Relaxed crystal structures

Al2Mo3O12 (Pbcn), relaxed in r2SCAN+U:
{"group": "Pbcn", "cell": {"a": 12.542, "b": 9.05, "c": 9.132}, "sites": [["Al", "8d", 0.1194, 0.2502, 0.0357], ["Mo", "4c", 0, 0.5241, 0.25], ["Mo", "8d", 0.1453, 0.1018, 0.3799], ["O", "8d", 0.0208, 0.1796, 0.4237], ["O", "8d", 0.0626, 0.3653, 0.8828], ["O", "8d", 0.0966, 0.41, 0.167], ["O", "8d", 0.14, 0.0908, 0.907], ["O", "8d", 0.1722, 0.1364, 0.1934], ["O", "8d", 0.244, 0.1801, 0.4928]]}

In2Mo3O12 (Pbcn), relaxed in r2SCAN:
{"group": "Pbcn", "cell": {"a": 13.344, "b": 9.674, "c": 9.767}, "sites": [["In", "8d", 0.1193, 0.2492, 0.0373], ["Mo", "4c", 0, 0.9751, 0.25], ["Mo", "8d", 0.1456, 0.3998, 0.3789], ["O", "8d", 0.028, 0.3271, 0.4162], ["O", "8d", 0.0564, 0.1285, 0.8763], ["O", "8d", 0.0926, 0.0811, 0.1754], ["O", "8d", 0.141, 0.4198, 0.9033], ["O", "8d", 0.1755, 0.3666, 0.206], ["O", "8d", 0.2363, 0.3264, 0.4879]]}

Lu2Mo3O12 (Pbcn), relaxed in r2SCAN:
{"group": "Pbcn", "cell": {"a": 13.753, "b": 9.877, "c": 9.982}, "sites": [["Lu", "8d", 0.1183, 0.2492, 0.0338], ["Mo", "4c", 0, 0.974, 0.25], ["Mo", "8d", 0.1439, 0.3939, 0.383], ["O", "8d", 0.0312, 0.3221, 0.4268], ["O", "8d", 0.0602, 0.1286, 0.8682], ["O", "8d", 0.0858, 0.0778, 0.1684], ["O", "8d", 0.1399, 0.4298, 0.9102], ["O", "8d", 0.1668, 0.3616, 0.2122], ["O", "8d", 0.2364, 0.3216, 0.4826]]}
